Tetragonal Y4AgAl3 from first principles

This crystal was modelled from Sc4AgAl3 (I4/mmm; itself a constructed crystal) by replacing Sc by Y.

Method
Our DFT code relaxed the cell in r2SCAN, with our DFT code's soft PAW datasets, plane waves to 500 eV, Gaussian smearing of 0.1 eV. A copy was also relaxed with the hybrid HSE06 (our DFT code), PBEsol (our DFT code) and the machine-learned potential PET-OMat-S.

Computing times, on virtual CPUs of a shared Intel Xeon server
Method | k-points | One run
r2SCAN (our DFT code) | 8×8×8 | 97 s on 1 CPU
PBEsol (our DFT code) | 8×8×8 | 77 s on 1 CPU
r2SCAN+D3(BJ)-ATM (our DFT code) | 8×8×8 | 53 s on 1 CPU
r2SCAN-L (VASP) | 8×8×8 | not given
HISS (our DFT code) | 7×7×7 | 54 s on 8 CPUs
HSE06 (our DFT code) | 7×7×7 | 49 s on 8 CPUs
PET-OMat-S | n/a | under 1 s on 1 CPU
One run is the wall time to compute the 8-atom cell from scratch, at fixed geometry with those k-points, plus any analysis of its bands, orbitals and charges, which differs between methods.

HSE06 tends to make a metal's bands too wide and its moments too large, so a GGA is often nearer to measurement. The density of states is a broadened average over interpolated bands, and can be 20% or more from the value at the Fermi level itself.

Structure
The crystal is tetragonal (I4/mmm). Its primitive cell in extended XYZ format, in Å:
8
Lattice="0 -5.0958 0 -5.0958 0 0 2.5479 -2.5479 -7.3177" pbc="T T T"
Al -2.548 -2.548 0
Al -2.548 -2.548 -3.675
Al 0 -5.096 -3.643
Y -2.548 -5.096 -5.484
Y 0 -2.548 -1.834
Y 0 -2.548 -5.484
Y -2.548 -5.096 -1.834
Ag 0 0 0

Stability
At 0 K, HSE06 finds no imaginary vibration at the zone centre, though PET-OMat-S finds a vibration that is very soft or unstable.

Properties
Property | r2SCAN | HSE06 | PBEsol | PET-OMat-S
Formation energy (eV/atom) | −0.434 | −0.464 | −0.407 | −0.408
Volume per atom (Å³) | 23.75 | 23.76 | 22.98 | 23.82
Bulk modulus (GPa) | n/a | 67 | 70 | 63
Density of states at E_F (states/eV per atom) | 0.53 | 0.41 | 0.61 | n/a
Shear modulus (GPa) | n/a | 35 | 34 | 24
Debye temperature from elasticity (K) | n/a | 312 | 308 | 262
Highest phonon at Γ (cm⁻¹) | n/a | 269 | 266 | 258

It has no band gap in r2SCAN, and the states at the Fermi level are mainly Y d. It has none in HISS or HSE06 either.